Relaxed crystal structures

NiAl3O6 (P1), relaxed in r2SCAN+U:
{"group": "P1", "cell": {"a": 4.746, "b": 4.788, "c": 5.104, "alpha": 62.69, "beta": 89.68, "gamma": 61.18}, "sites": [["Ni", "1a", 0, 0, 0], ["Al", "1a", 0.2048, 0.5956, 0.6005], ["Al", "1a", 0.4974, 0.0075, 0.49], ["Al", "1a", 0.6992, 0.5951, 0.0956], ["O", "1a", 0.096, 0.1134, 0.2916], ["O", "1a", 0.2953, 0.114, 0.7945], ["O", "1a", 0.4252, 0.4749, 0.3127], ["O", "1a", 0.5787, 0.5256, 0.7867], ["O", "1a", 0.7957, 0.7955, 0.2959], ["O", "1a", 0.9059, 0.7961, 0.7954]]}

NiAl3O6 (R3), relaxed in r2SCAN+U:
{"group": "R3", "cell": {"a": 4.8, "c": 26.057}, "sites": [["Ni", "3a", 0, 0, 0.3265], ["Ni", "3a", 0, 0, 0.675], ["Al", "3a", 0, 0, 0.0736], ["Al", "3a", 0, 0, 0.176], ["Al", "3a", 0, 0, 0.4264], ["Al", "3a", 0, 0, 0.5734], ["Al", "3a", 0, 0, 0.8231], ["Al", "3a", 0, 0, 0.9243], ["O", "9b", 0.697, 0.0046, 0.1241], ["O", "9b", 0.3013, 0.0173, 0.3752], ["O", "9b", 0.686, 0.005, 0.6221], ["O", "9b", 0.3082, 0.0041, 0.8734]]}

Mg4NiO5 (I4/m), relaxed in r2SCAN+U:
{"group": "I4/m", "cell": {"a": 6.635, "c": 4.204}, "sites": [["Ni", "2a", 0, 0, 0], ["Mg", "8h", 0.2008, 0.3984, 0], ["O", "2b", 0, 0, 0.5], ["O", "8h", 0.3017, 0.1009, 0]]}

Be4NiO5 (Pmn21), relaxed in r2SCAN+U:
{"group": "Pmn2_1", "cell": {"a": 2.739, "b": 12.346, "c": 4.41}, "sites": [["Ni", "2a", 0, 0.0573, 0], ["O", "2a", 0, 0.0778, 0.4645], ["Be", "2a", 0, 0.8442, 0.0507], ["O", "2a", 0, 0.8377, 0.4118], ["Be", "2a", 0, 0.7181, 0.5433], ["O", "2a", 0, 0.7215, 0.919], ["Be", "2a", 0, 0.3425, 0.5447], ["O", "2a", 0, 0.345, 0.9203], ["Be", "2a", 0, 0.4696, 0.0429], ["O", "2a", 0, 0.4678, 0.4206]]}

Be4NiO5 (Pmn21), relaxed in r2SCAN+U:
{"group": "Pmn2_1", "cell": {"a": 2.74, "b": 24.684, "c": 4.372}, "sites": [["Ni", "2a", 0, 0.9679, -0.0057], ["O", "2a", 0, 0.9723, 0.499], ["Ni", "2a", 0, 0.0905, 0], ["O", "2a", 0, 0.0985, 0.4705], ["Be", "2a", 0, 0.8606, 0.0541], ["O", "2a", 0, 0.8566, 0.4141], ["Be", "2a", 0, 0.797, 0.5444], ["O", "2a", 0, 0.7992, 0.9214], ["Be", "2a", 0, 0.2332, 0.5466], ["O", "2a", 0, 0.2345, 0.9227], ["Be", "2a", 0, 0.2968, 0.0442], ["O", "2a", 0, 0.2962, 0.423], ["Be", "2a", 0, 0.6725, 0.0451], ["O", "2a", 0, 0.6722, 0.423], ["Be", "2a", 0, 0.6094, 0.5447], ["O", "2a", 0, 0.6095, 0.923], ["Be", "2a", 0, 0.4216, 0.5448], ["O", "2a", 0, 0.4215, 0.923], ["Be", "2a", 0, 0.4845, 0.0448], ["O", "2a", 0, 0.4846, 0.423]]}

Ni2Al6O11 (P-3), relaxed in r2SCAN+U:
{"group": "P-3", "cell": {"a": 4.822, "c": 24.597}, "sites": [["Ni", "6g", 0.3285, -0.0152, 0.4479], ["Al", "2d", "1/3", "2/3", 0.0101], ["Al", "2c", 0, 0, 0.0774], ["Al", "2d", "1/3", "2/3", 0.9024], ["Al", "2c", 0, 0, 0.1852], ["Al", "2d", "1/3", "2/3", 0.165], ["Al", "2d", "1/3", "2/3", 0.7491], ["Al", "2d", "1/3", "2/3", 0.2735], ["Al", "2c", 0, 0, 0.3451], ["Al", "2d", "1/3", "2/3", 0.6449], ["O", "6g", 0.3611, 0.3333, 0.0438], ["O", "6g", 0.3057, 0.0001, 0.1313], ["O", "6g", 0.0279, 0.6663, 0.2186], ["O", "6g", 0.9741, 0.3307, 0.3064], ["O", "6g", 0.7003, 0.0282, 0.3957], ["O", "1b", 0, 0, 0.5], ["O", "2d", "1/3", "2/3", 0.5022]]}

NiGe2O6 (P42/mnm), relaxed in r2SCAN+U:
{"group": "P4_2/mnm", "cell": {"a": 4.363, "c": 8.606}, "sites": [["Ni", "2a", 0, 0, 0], ["Ge", "4e", 0, 0, 0.3331], ["O", "4f", 0.3045, 0.3045, 0], ["O", "8j", 0.3076, 0.3076, 0.3334]]}

Be4NiO5 (Pmn21), relaxed in r2SCAN+U:
{"group": "Pmn2_1", "cell": {"a": 2.739, "b": 49.341, "c": 4.354}, "sites": [["Ni", "2a", 0, 0.9844, 0.996], ["O", "2a", 0, 0.9851, 0.496], ["Ni", "2a", 0, 0.0457, 0.9956], ["O", "2a", 0, 0.0467, 0.4966], ["Ni", "2a", 0, 0.9228, 0.994], ["O", "2a", 0, 0.9242, 0.4968], ["Ni", "2a", 0, 0.1069, -0.0008], ["O", "2a", 0, 0.1105, 0.4719], ["Be", "2a", 0, 0.8687, 0.054], ["O", "2a", 0, 0.8665, 0.4143], ["Be", "2a", 0, 0.8368, 0.5441], ["O", "2a", 0, 0.838, 0.9216], ["Be", "2a", 0, 0.1783, 0.5465], ["O", "2a", 0, 0.179, 0.923], ["Be", "2a", 0, 0.2102, 0.0441], ["O", "2a", 0, 0.2098, 0.4233], ["Be", "2a", 0, 0.7745, 0.045], ["O", "2a", 0, 0.7743, 0.4233], ["Be", "2a", 0, 0.7429, 0.5445], ["O", "2a", 0, 0.7429, 0.9233], ["Be", "2a", 0, 0.2727, 0.5447], ["O", "2a", 0, 0.2726, 0.9233], ["Be", "2a", 0, 0.3041, 0.0446], ["O", "2a", 0, 0.3042, 0.4233], ["Be", "2a", 0, 0.6803, 0.0446], ["O", "2a", 0, 0.6804, 0.4233], ["Be", "2a", 0, 0.6489, 0.5446], ["O", "2a", 0, 0.6487, 0.9233], ["Be", "2a", 0, 0.3668, 0.5446], ["O", "2a", 0, 0.3666, 0.9233], ["Be", "2a", 0, 0.3981, 0.0446], ["O", "2a", 0, 0.3983, 0.4232], ["Be", "2a", 0, 0.5862, 0.0446], ["O", "2a", 0, 0.5864, 0.4232], ["Be", "2a", 0, 0.5548, 0.5445], ["O", "2a", 0, 0.5547, 0.9232], ["Be", "2a", 0, 0.4608, 0.5445], ["O", "2a", 0, 0.4607, 0.9232], ["Be", "2a", 0, 0.4922, 0.0445], ["O", "2a", 0, 0.4923, 0.4232]]}

Ni2Al6O11 (P-1), relaxed in r2SCAN+U:
{"group": "P-1", "cell": {"a": 5.731, "b": 5.615, "c": 21.981, "alpha": 86.38, "beta": 93.61, "gamma": 89.96}, "sites": [["Ni", "2i", 0.2722, 0.2272, 0.0922], ["Ni", "2i", 0.2722, 0.7271, 0.0922], ["Ni", "2i", 0.8161, 0.1811, 0.2766], ["Ni", "2i", 0.8158, 0.6822, 0.2769], ["Al", "1a", 0, 0, 0], ["Al", "1d", 0.5, 0, 0], ["Al", "2i", 0.7619, 0.4879, 0.049], ["Al", "2i", 0.7828, 0.9664, 0.1354], ["Al", "2i", 0.0446, 0.4544, 0.1846], ["Al", "2i", 0.5447, 0.4543, 0.1844], ["Al", "2i", 0.3066, 0.9421, 0.2334], ["Al", "2i", 0.3287, 0.4189, 0.3198], ["Al", "2i", 0.0852, 0.9107, 0.3684], ["Al", "2i", 0.5906, 0.9113, 0.3697], ["Al", "2i", 0.852, 0.3977, 0.4166], ["Al", "2i", 0.3346, 0.1329, 0.4614], ["Al", "2i", 0.3434, 0.633, 0.4558], ["O", "2i", 0.2496, 0.2353, 0.9986], ["O", "2i", 0.2497, 0.7654, 0.9986], ["O", "2i", 0.0177, 0.9787, 0.0862], ["O", "2i", 0.524, 0.9786, 0.0862], ["O", "2i", 0.0205, 0.4758, 0.0983], ["O", "2i", 0.527, 0.4756, 0.0983], ["O", "2i", 0.2947, 0.2191, 0.1858], ["O", "2i", 0.2947, 0.6888, 0.1858], ["O", "2i", 0.7945, 0.2197, 0.1831], ["O", "2i", 0.7944, 0.6897, 0.1831], ["O", "2i", 0.5625, 0.433, 0.2703], ["O", "2i", 0.0686, 0.4328, 0.2709], ["O", "2i", 0.5638, 0.9307, 0.2829], ["O", "2i", 0.0726, 0.93, 0.2829], ["O", "2i", 0.3423, 0.1467, 0.3688], ["O", "2i", 0.3441, 0.6693, 0.3681], ["O", "2i", 0.8363, 0.141, 0.3703], ["O", "2i", 0.8363, 0.6776, 0.3702], ["O", "2i", 0.1405, 0.8844, 0.4503], ["O", "2i", 0.573, 0.8864, 0.4552], ["O", "2i", 0.1336, 0.3867, 0.4536], ["O", "2i", 0.5909, 0.387, 0.4585]]}

Ni2Al6O11 (P1), relaxed in r2SCAN+U:
{"group": "P1", "cell": {"a": 5.696, "b": 5.665, "c": 21.919, "alpha": 86.37, "beta": 93.64, "gamma": 89.92}, "sites": [["Ni", "1a", 0.4094, 0.0887, 0.6303], ["Ni", "1a", 0.1856, 0.3148, 0.7229], ["Ni", "1a", 0.4549, 0.5393, 0.8147], ["Ni", "1a", 0.7242, 0.2692, 0.9064], ["Ni", "1a", 0.499, 0.0001, -0.0017], ["Ni", "1a", 0.2745, 0.2247, 0.0904], ["Ni", "1a", 0.5441, 0.4491, 0.1814], ["Ni", "1a", 0.8112, 0.1785, 0.2729], ["Al", "1a", 0.9137, 0.0904, 0.6297], ["Al", "1a", 0.1866, 0.8144, 0.7221], ["Al", "1a", 0.9546, 0.538, 0.8144], ["Al", "1a", 0.7229, 0.7697, 0.9063], ["Al", "1a", -0.0004, 0.0013, -0.0019], ["Al", "1a", 0.2758, 0.7249, 0.0901], ["Al", "1a", 0.0443, 0.4477, 0.1823], ["Al", "1a", 0.8104, 0.6776, 0.2738], ["Al", "1a", 0.0841, 0.91, 0.3654], ["Al", "1a", 0.5861, 0.9093, 0.3676], ["Al", "1a", 0.3301, 0.1307, 0.4596], ["Al", "1a", 0.34, 0.6325, 0.4545], ["Al", "1a", 0.6643, 0.868, 0.538], ["Al", "1a", 0.6551, 0.3637, 0.5431], ["Al", "1a", 0.7657, 0.4913, 0.0442], ["Al", "1a", 0.2328, 0.5133, 0.9521], ["Al", "1a", 0.7885, 0.9585, 0.1356], ["Al", "1a", 0.2109, 0.0254, 0.8604], ["Al", "1a", 0.299, 0.9343, 0.2292], ["Al", "1a", 0.6987, 0.0481, 0.7682], ["Al", "1a", 0.3257, 0.4211, 0.3188], ["Al", "1a", 0.6754, 0.5844, 0.6772], ["Al", "1a", 0.8459, 0.3946, 0.4127], ["Al", "1a", 0.1402, 0.5993, 0.5841], ["O", "1a", 0.2316, 0.2383, 0.9967], ["O", "1a", 0.7649, 0.7569, -0.0054], ["O", "1a", 0.2343, 0.7531, 1.0035], ["O", "1a", 0.7672, 0.2356, 0.0017], ["O", "1a", 0.03, 0.9596, 0.0864], ["O", "1a", 0.9712, 0.0021, 0.9116], ["O", "1a", 0.512, 0.9568, 0.0934], ["O", "1a", 0.4858, 0.0032, 0.9047], ["O", "1a", 0.0303, 0.4899, 0.0956], ["O", "1a", 0.9673, 0.5364, 0.9027], ["O", "1a", 0.5117, 0.492, 0.0882], ["O", "1a", 0.4883, 0.5358, 0.9098], ["O", "1a", 0.2782, 0.2101, 0.1859], ["O", "1a", 0.7222, 0.7836, 0.8197], ["O", "1a", 0.277, 0.6948, 0.1788], ["O", "1a", 0.7217, 0.3016, 0.8128], ["O", "1a", 0.8108, 0.2121, 0.1798], ["O", "1a", 0.1869, 0.7848, 0.8106], ["O", "1a", 0.8101, 0.6951, 0.1873], ["O", "1a", 0.1885, 0.3021, 0.818], ["O", "1a", 0.5774, 0.4449, 0.2749], ["O", "1a", 0.4229, 0.5815, 0.7215], ["O", "1a", 0.0554, 0.4449, 0.2708], ["O", "1a", 0.9405, 0.5796, 0.7278], ["O", "1a", 0.5713, 0.9126, 0.2767], ["O", "1a", 0.4227, 0.0466, 0.7258], ["O", "1a", 0.055, 0.9114, 0.2786], ["O", "1a", 0.9388, 0.0508, 0.7181], ["O", "1a", 0.3368, 0.1397, 0.3614], ["O", "1a", 0.6728, 0.8468, 0.628], ["O", "1a", 0.3395, 0.6741, 0.3642], ["O", "1a", 0.6719, 0.3354, 0.6312], ["O", "1a", 0.8316, 0.1356, 0.3661], ["O", "1a", 0.1473, 0.8414, 0.635], ["O", "1a", 0.833, 0.6735, 0.3617], ["O", "1a", 0.1455, 0.3284, 0.6305], ["O", "1a", 0.1352, 0.8841, 0.4463], ["O", "1a", 0.8626, 0.1152, 0.5468], ["O", "1a", 0.5704, 0.8831, 0.4512], ["O", "1a", 0.4283, 0.1146, 0.5387], ["O", "1a", 0.1317, 0.3859, 0.4466], ["O", "1a", 0.8647, 0.6125, 0.5411], ["O", "1a", 0.5858, 0.3891, 0.4535], ["O", "1a", 0.4011, 0.6108, 0.5395]]}

Be4NiO5 (Cmc21), relaxed in r2SCAN+U:
{"group": "Cmc2_1", "cell": {"a": 2.741, "b": 99.167, "c": 4.34}, "sites": [["Ni", "4a", 0.5, 0.6974, 0.9838], ["O", "4a", 0.5, 0.6964, 0.4634], ["Ni", "4a", 0.5, 0.2112, 0.48], ["O", "4a", -0.5, 0.212, 0.9793], ["Ni", "4a", 0.5, 0.7273, 0.9801], ["O", "4a", 0.5, 0.7269, 0.4807], ["Ni", "4a", -0.5, 0.2422, 0.4804], ["O", "4a", -0.5, 0.2425, 0.9806], ["Be", "4a", 0, 0.0078, 0.0309], ["O", "4a", 0, 0.0079, 0.4099], ["Be", "4a", 0, 0.5156, 0.5309], ["O", "4a", 0, 0.5155, 0.9099], ["Be", "4a", 0, 0.5312, 0.0309], ["O", "4a", 0, 0.5313, 0.4099], ["Be", "4a", 0, 0.039, 0.5309], ["O", "4a", 0, 0.0389, 0.9099], ["Be", "4a", 0, 0.0546, 0.0309], ["O", "4a", 0, 0.0547, 0.4099], ["Be", "4a", 0, 0.5624, 0.5309], ["O", "4a", 0, 0.5623, 0.9099], ["Be", "4a", 0, 0.578, 0.0309], ["O", "4a", 0, 0.5781, 0.4099], ["Be", "4a", 0, 0.0858, 0.5309], ["O", "4a", 0, 0.0857, 0.9099], ["Be", "4a", 0, 0.1014, 0.0309], ["O", "4a", 0, 0.1015, 0.4099], ["Be", "4a", 0, 0.6092, 0.5309], ["O", "4a", 0, 0.6091, 0.9099], ["Be", "4a", 0, 0.6248, 0.0309], ["O", "4a", 0, 0.6249, 0.4099], ["Be", "4a", 0, 0.1327, 0.531], ["O", "4a", 0, 0.1325, 0.9099], ["Be", "4a", 0, 0.1481, 0.0308], ["O", "4a", 0, 0.1484, 0.4099], ["Be", "4a", 0, 0.6562, 0.5311], ["O", "4a", 0, 0.6557, 0.9099], ["Be", "4a", 0, 0.6712, 0.0335], ["O", "4a", 0, 0.6721, 0.4079], ["Be", "4a", 0, 0.18, 0.5289], ["O", "4a", 0, 0.1784, 0.9061]]}

MgBe4O5 (Cmc21), relaxed in r2SCAN+U:
{"group": "Cmc2_1", "cell": {"a": 2.774, "b": 49.549, "c": 4.348}, "sites": [["Mg", "4a", 0, 0.2071, 0], ["Mg", "4a", 0, 0.2662, 0.01], ["Be", "4a", 0, 0.0155, 0.9626], ["Be", "4a", 0, 0.0779, 0.4625], ["Be", "4a", 0, 0.1086, 0.9627], ["Be", "4a", 0, 0.1722, 0.4614], ["Be", "4a", 0, 0.3453, 0.4609], ["Be", "4a", 0, 0.3752, 0.9623], ["Be", "4a", 0, 0.4379, 0.4626], ["Be", "4a", 0, 0.4689, 0.9626], ["O", "4a", 0, 0.0159, 0.5835], ["O", "4a", 0, 0.0773, 0.0835], ["O", "4a", 0, 0.1094, 0.5835], ["O", "4a", 0, 0.1693, 0.0848], ["O", "4a", 0, 0.2052, 0.5259], ["O", "4a", 0, 0.2647, 0.5175], ["O", "4a", 0, 0.3434, 0.0846], ["O", "4a", 0, 0.3764, 0.5834], ["O", "4a", 0, 0.4374, 0.0835], ["O", "4a", 0, 0.4692, 0.5835]]}

Be4NiO5 (Pca21), relaxed in r2SCAN+U:
{"group": "Pca2_1", "cell": {"a": 4.632, "b": 29.613, "c": 4.348}, "sites": [["Ni", "4a", 0.479, 0.0346, 0], ["O", "4a", 0.4867, 0.0329, 0.5011], ["Ni", "4a", 0.5307, 0.1001, 0.5], ["O", "4a", 0.5246, 0.1035, -0.0147], ["Be", "4a", 0.4129, 0.1585, 0.0557], ["O", "4a", 0.4116, 0.1614, 0.4259], ["Be", "4a", 0.9158, 0.2042, 0.0538], ["O", "4a", 0.9152, 0.2032, 0.4298], ["Be", "4a", 0.4166, 0.2493, 0.0531], ["O", "4a", 0.4175, 0.2498, 0.431], ["Be", "4a", 0.9169, 0.2951, 0.0529], ["O", "4a", 0.9173, 0.2949, 0.431], ["Be", "4a", 0.4168, 0.3405, 0.053], ["O", "4a", 0.4174, 0.3406, 0.431], ["Be", "4a", 0.9168, 0.3861, 0.053], ["O", "4a", 0.9174, 0.3861, 0.431], ["Be", "4a", 0.4168, 0.4317, 0.053], ["O", "4a", 0.4174, 0.4317, 0.431], ["Be", "4a", 0.9168, 0.4772, 0.053], ["O", "4a", 0.9174, 0.4772, 0.431]]}
